Relaxed crystal structures

Ba2LuTaO6 (Fm-3m), relaxed in r2SCAN0:
{"group": "Fm-3m", "cell": {"a": 8.356}, "sites": [["Ba", "8c", 0.25, 0.25, 0.25], ["Lu", "4a", 0, 0, 0], ["Ta", "4b", 0.5, 0.5, 0.5], ["O", "24e", 0.2627, 0, 0]]}

BaSnO3 (Pm-3m), relaxed in r2SCAN0:
{"group": "Pm-3m", "cell": {"a": 4.101}, "sites": [["Ba", "1a", 0, 0, 0], ["Sn", "1b", 0.5, 0.5, 0.5], ["O", "3c", 0, 0.5, 0.5]]}

Ba2InTaO6 (Fm-3m), relaxed in r2SCAN0:
{"group": "Fm-3m", "cell": {"a": 8.257}, "sites": [["Ba", "8c", 0.25, 0.25, 0.25], ["In", "4a", 0, 0, 0], ["Ta", "4b", 0.5, 0.5, 0.5], ["O", "24e", 0.2604, 0, 0]]}

Ba2HoNbO6 (Fm-3m), relaxed in r2SCAN0:
{"group": "Fm-3m", "cell": {"a": 8.395}, "sites": [["Ba", "8c", 0.25, 0.25, 0.25], ["Ho", "4a", 0, 0, 0], ["Nb", "4b", 0.5, 0.5, 0.5], ["O", "24e", 0.264, 0, 0]]}

Ba2LuSbO6 (Fm-3m), relaxed in r2SCAN0:
{"group": "Fm-3m", "cell": {"a": 8.321}, "sites": [["Ba", "8c", 0.25, 0.25, 0.25], ["Lu", "4a", 0, 0, 0], ["Sb", "4b", 0.5, 0.5, 0.5], ["O", "24e", 0.2628, 0, 0]]}

Ba2ZnWO6 (Fm-3m), relaxed in r2SCAN0:
{"group": "Fm-3m", "cell": {"a": 8.084}, "sites": [["Ba", "8c", 0.25, 0.25, 0.25], ["Zn", "4a", 0, 0, 0], ["W", "4b", 0.5, 0.5, 0.5], ["O", "24e", 0.2635, 0, 0]]}

Ba2BiTaO6 (C2/m), relaxed in r2SCAN0:
{"group": "C2/m", "cell": {"a": 10.413, "b": 6.017, "c": 6.074, "beta": 125.3}, "sites": [["Ba", "4i", 0.249, 0, 0.7449], ["Bi", "2a", 0, 0, 0], ["Ta", "2d", 0, 0.5, 0.5], ["O", "4i", 0.2709, 0, 0.2098], ["O", "8j", 0.0329, 0.2679, 0.305]]}
